Relaxed structures: I4/mmm NbGa3(001) on Fm-3m SrS(100)

5 cells of NbGa3(001) on 4 of SrS(100), with [2-10] along [011]; the film is strained by +0.8% and +0.8% in the plane and −0.4% along its normal. The learned potential PET-MAD placed the film on the substrate, for up to three pairs of terminations. DFT then relaxed up to 6 Å on each side of the interface, with the rest of the substrate held and the rest of the film rigid, and the same atoms of each slab alone.

The interface (45 Ga, 15 Nb, 24 S and 24 Sr atoms), relaxed in r2SCAN+rVV10:
108
Lattice="8.5205 0 0 0 8.5205 0 0 0 43.2" pbc="T T F"
S 0.004 0.003 7.209
S 4.264 0.003 7.209
S 0.004 4.264 7.209
S 4.264 4.264 7.209
Sr 2.134 2.133 7.255
Sr 6.394 2.133 7.255
Sr 2.134 6.393 7.255
Sr 6.394 6.393 7.255
Sr 0.005 0.004 10.196
Sr 4.265 0.004 10.196
S 2.133 2.134 10.212
S 6.393 2.134 10.212
Sr 0.005 4.264 10.196
Sr 4.265 4.264 10.196
S 2.133 6.395 10.212
S 6.393 6.395 10.212
S 0 0 13.218
S 4.26 0 13.218
Sr 2.13 2.13 13.218
Sr 6.39 2.13 13.218
S 0 4.26 13.218
S 4.26 4.26 13.218
Sr 2.13 6.39 13.218
Sr 6.39 6.39 13.218
Sr 0 0 16.231
Sr 4.26 0 16.231
S 2.13 2.13 16.231
S 6.39 2.13 16.231
Sr 0 4.26 16.231
Sr 4.26 4.26 16.231
S 2.13 6.39 16.231
S 6.39 6.39 16.231
S 0 0 19.194
Sr 2.133 2.138 19.236
Sr 6.398 2.128 19.236
S 0 4.261 19.205
S 4.26 4.261 19.194
Sr 2.123 6.393 19.236
Sr 6.388 6.383 19.236
S 4.26 0 19.28
Sr 0 0.001 22.127
Sr 4.261 4.261 22.127
S 6.498 2.08 22.245
S 2.182 2.238 22.244
Sr 0 4.261 22.183
S 6.339 6.282 22.246
S 2.022 6.442 22.246
Sr 4.26 0 22.282
Ga 1.698 0.849 24.918
Ga 5.106 2.571 24.921
Ga 3.42 5.961 24.92
Ga 6.828 7.684 24.922
Ga 0.003 4.266 25.203
Nb 7.593 1.723 25.257
Nb 2.546 3.336 25.257
Nb 5.98 5.196 25.255
Nb 0.933 6.809 25.256
Nb 4.263 0.006 25.465
Ga 0.003 0.006 27.32
Ga 4.263 4.266 27.32
Ga 5.985 0.86 27.385
Ga 3.408 1.727 27.385
Ga 0.853 2.541 27.36
Ga 6.798 3.416 27.36
Ga 1.728 5.117 27.36
Ga 7.673 5.991 27.359
Ga 5.118 6.804 27.384
Ga 2.541 7.672 27.384
Ga 7.667 1.712 29.536
Ga 2.557 3.41 29.536
Ga 5.969 5.122 29.536
Ga 0.859 6.821 29.536
Ga 4.263 0.006 29.557
Nb 1.697 0.857 29.598
Nb 5.114 2.572 29.598
Nb 0.003 4.266 29.587
Nb 3.412 5.961 29.598
Nb 6.829 7.676 29.598
Ga 0.003 0.005 31.776
Ga 5.966 0.859 31.777
Ga 3.411 1.709 31.776
Ga 0.853 2.563 31.777
Ga 6.819 3.414 31.776
Ga 4.262 4.267 31.777
Ga 1.707 5.118 31.776
Ga 7.67 5.971 31.777
Ga 5.115 6.822 31.776
Ga 2.558 7.675 31.777
Nb 4.264 0.008 33.874
Nb 7.672 1.712 33.874
Nb 2.56 3.416 33.874
Nb 5.968 5.12 33.874
Nb 0.856 6.824 33.874
Ga 1.709 0.861 33.998
Ga 5.117 2.565 33.998
Ga 0.005 4.269 33.998
Ga 3.413 5.974 33.998
Ga 6.821 7.678 33.998
Ga 0 0.013 36.158
Ga 5.964 0.86 36.166
Ga 3.409 1.717 36.158
Ga 0.852 2.564 36.166
Ga 6.817 3.421 36.158
Ga 4.26 4.268 36.166
Ga 1.704 5.125 36.158
Ga 7.668 5.972 36.166
Ga 5.113 6.83 36.158
Ga 2.556 7.676 36.166

The strained slab of I4/mmm NbGa3(001) alone (45 Ga and 15 Nb atoms), relaxed in r2SCAN+rVV10:
60
Lattice="8.5205 0 0 0 8.5205 0 0 0 25.6" pbc="T T F"
Ga 1.705 0.859 7.212
Ga 5.116 2.557 7.217
Ga 8.513 4.263 7.235
Ga 3.401 5.968 7.212
Ga 6.813 7.666 7.226
Nb 4.26 0.001 7.683
Nb 7.667 1.695 7.683
Nb 2.564 3.409 7.681
Nb 5.954 5.118 7.683
Nb 0.85 6.829 7.683
Ga 0 0.004 9.727
Ga 5.965 0.851 9.726
Ga 3.41 1.708 9.723
Ga 0.851 2.562 9.724
Ga 6.817 3.409 9.725
Ga 4.262 4.259 9.724
Ga 1.708 5.116 9.725
Ga 7.671 5.963 9.726
Ga 5.106 6.815 9.727
Ga 2.553 7.675 9.724
Ga 4.259 0.003 11.887
Ga 7.667 1.707 11.891
Ga 2.555 3.41 11.889
Ga 5.964 5.115 11.888
Ga 0.851 6.819 11.889
Nb 1.703 0.855 11.965
Nb 5.112 2.56 11.965
Nb 8.519 4.263 11.964
Nb 3.407 5.966 11.965
Nb 6.816 7.671 11.967
Ga 8.519 0.002 14.137
Ga 5.962 0.855 14.138
Ga 3.407 1.706 14.137
Ga 0.85 2.559 14.138
Ga 6.815 3.41 14.137
Ga 4.258 4.263 14.138
Ga 1.703 5.114 14.137
Ga 7.666 5.967 14.138
Ga 5.111 6.818 14.137
Ga 2.554 7.671 14.138
Nb 4.26 0.004 16.235
Nb 7.668 1.708 16.235
Nb 2.556 3.412 16.235
Nb 5.964 5.116 16.235
Nb 0.852 6.821 16.235
Ga 1.705 0.858 16.36
Ga 5.113 2.562 16.36
Ga 0.001 4.266 16.36
Ga 3.409 5.97 16.36
Ga 6.817 7.674 16.36
Ga 8.517 0.009 18.519
Ga 5.96 0.856 18.527
Ga 3.405 1.713 18.519
Ga 0.848 2.56 18.527
Ga 6.813 3.417 18.519
Ga 4.256 4.264 18.527
Ga 1.701 5.122 18.519
Ga 7.664 5.968 18.527
Ga 5.109 6.826 18.519
Ga 2.552 7.672 18.527

The interface (45 Ga, 15 Nb, 24 S and 24 Sr atoms), relaxed in r2SCAN+rVV10:
108
Lattice="8.5205 0 0 0 8.5205 0 0 0 43.2" pbc="T T F"
S 0.004 0.003 6.794
S 4.264 0.003 6.794
Sr 2.134 2.133 6.84
Sr 6.394 2.133 6.84
S 0.004 4.264 6.794
S 4.264 4.264 6.794
Sr 2.134 6.393 6.84
Sr 6.394 6.393 6.84
Sr 0.005 0.004 9.781
Sr 4.265 0.004 9.781
S 2.133 2.134 9.797
S 6.393 2.134 9.797
Sr 0.005 4.264 9.781
Sr 4.265 4.264 9.781
S 2.133 6.395 9.797
S 6.393 6.395 9.797
S 0 0 12.803
S 4.26 0 12.803
Sr 2.13 2.13 12.803
Sr 6.39 2.13 12.803
S 0 4.26 12.803
S 4.26 4.26 12.803
Sr 2.13 6.39 12.803
Sr 6.39 6.39 12.803
Sr 0 0 15.816
Sr 4.26 0 15.816
S 2.13 2.13 15.816
S 6.39 2.13 15.816
Sr 0 4.26 15.816
Sr 4.26 4.26 15.816
S 2.13 6.39 15.816
S 6.39 6.39 15.816
Sr 2.128 2.126 18.844
Sr 6.388 2.129 18.843
S 4.257 4.259 18.826
Sr 2.128 6.387 18.845
Sr 6.391 6.387 18.844
S 4.26 8.516 18.829
S 8.518 8.518 18.827
S 0 4.257 18.865
S 2.123 2.095 21.836
S 6.359 2.136 21.831
Sr 4.258 4.257 21.815
S 2.151 6.384 21.844
S 6.396 6.408 21.839
Sr 4.258 8.514 21.849
Sr 8.514 8.518 21.816
Sr 8.518 4.251 21.921
Ga 5.914 0.789 25.015
Ga 3.336 1.683 24.997
Ga 6.758 3.368 25.045
Ga 7.602 5.892 25.042
Ga 5.023 6.738 25.008
Ga 2.449 7.623 24.993
Ga 0.756 2.528 25.067
Ga 4.179 4.21 25.114
Ga 1.601 5.044 25.062
Ga 8.442 8.471 25.115
Ga 7.602 1.649 27.207
Ga 2.48 3.369 27.207
Ga 5.882 5.049 27.202
Ga 0.761 6.768 27.203
Ga 4.182 8.47 27.193
Nb 1.645 0.824 27.283
Nb 5.057 2.488 27.281
Nb 3.305 5.933 27.278
Nb 6.721 7.591 27.278
Nb 8.439 4.208 27.397
Ga 5.884 0.801 29.469
Ga 3.328 1.652 29.469
Ga 0.775 2.506 29.478
Ga 6.739 3.354 29.478
Ga 4.181 4.209 29.465
Ga 1.623 5.064 29.477
Ga 7.586 5.911 29.478
Ga 5.033 6.765 29.469
Ga 2.477 7.617 29.469
Ga 8.441 8.469 29.465
Nb 7.589 1.652 31.621
Nb 2.476 3.356 31.621
Nb 5.885 5.06 31.621
Nb 0.772 6.764 31.621
Nb 4.18 8.468 31.621
Ga 1.625 0.8 31.757
Ga 5.033 2.504 31.757
Ga 8.441 4.208 31.757
Ga 3.329 5.912 31.757
Ga 6.737 7.616 31.757
Ga 5.887 0.801 33.865
Ga 3.331 1.652 33.866
Ga 0.775 2.505 33.865
Ga 6.739 3.356 33.866
Ga 4.183 4.209 33.865
Ga 1.627 5.06 33.866
Ga 7.591 5.913 33.865
Ga 5.035 6.764 33.866
Ga 2.479 7.617 33.865
Ga 8.443 8.468 33.866
Nb 1.627 0.801 35.887
Nb 5.035 2.505 35.887
Nb 8.443 4.209 35.887
Nb 3.331 5.913 35.887
Nb 6.739 7.617 35.887
Ga 7.593 1.648 36.394
Ga 2.481 3.352 36.394
Ga 5.889 5.056 36.394
Ga 0.777 6.76 36.394
Ga 4.185 8.465 36.394

The strained slab of I4/mmm NbGa3(001) alone (45 Ga and 15 Nb atoms), relaxed in r2SCAN+rVV10:
60
Lattice="8.5205 0 0 0 8.5205 0 0 0 25.6" pbc="T T F"
Ga 5.878 0.799 7.129
Ga 3.322 1.65 7.14
Ga 0.768 2.503 7.132
Ga 6.733 3.355 7.121
Ga 4.176 4.205 7.132
Ga 1.622 5.058 7.14
Ga 7.585 5.91 7.128
Ga 5.028 6.764 7.143
Ga 2.471 7.614 7.131
Ga 8.433 8.464 7.139
Ga 7.583 1.651 9.282
Ga 2.472 3.354 9.291
Ga 5.882 5.056 9.282
Ga 0.768 6.762 9.286
Ga 4.176 8.467 9.288
Nb 1.619 0.798 9.389
Nb 5.028 2.502 9.39
Nb 8.438 4.206 9.39
Nb 3.325 5.91 9.391
Nb 6.732 7.614 9.39
Ga 5.88 0.798 11.558
Ga 3.323 1.649 11.56
Ga 0.767 2.501 11.558
Ga 6.731 3.353 11.558
Ga 4.176 4.206 11.558
Ga 1.619 5.058 11.56
Ga 7.584 5.91 11.558
Ga 5.028 6.761 11.558
Ga 2.471 7.614 11.558
Ga 8.435 8.466 11.558
Nb 7.584 1.649 13.706
Nb 2.472 3.353 13.706
Nb 5.88 5.058 13.706
Nb 0.767 6.762 13.706
Nb 4.176 8.466 13.706
Ga 1.62 0.797 13.842
Ga 5.028 2.501 13.842
Ga 8.436 4.205 13.842
Ga 3.324 5.909 13.842
Ga 6.732 7.613 13.842
Ga 5.882 0.798 15.95
Ga 3.326 1.649 15.951
Ga 0.77 2.502 15.95
Ga 6.734 3.353 15.951
Ga 4.178 4.207 15.95
Ga 1.622 5.057 15.951
Ga 7.587 5.911 15.95
Ga 5.03 6.761 15.951
Ga 2.474 7.615 15.95
Ga 8.438 8.466 15.951
Nb 1.622 0.798 17.972
Nb 5.03 2.502 17.972
Nb 8.438 4.207 17.972
Nb 3.326 5.911 17.972
Nb 6.734 7.615 17.972
Ga 7.588 1.646 18.479
Ga 2.476 3.35 18.479
Ga 5.884 5.054 18.479
Ga 0.772 6.758 18.479
Ga 4.18 8.462 18.479
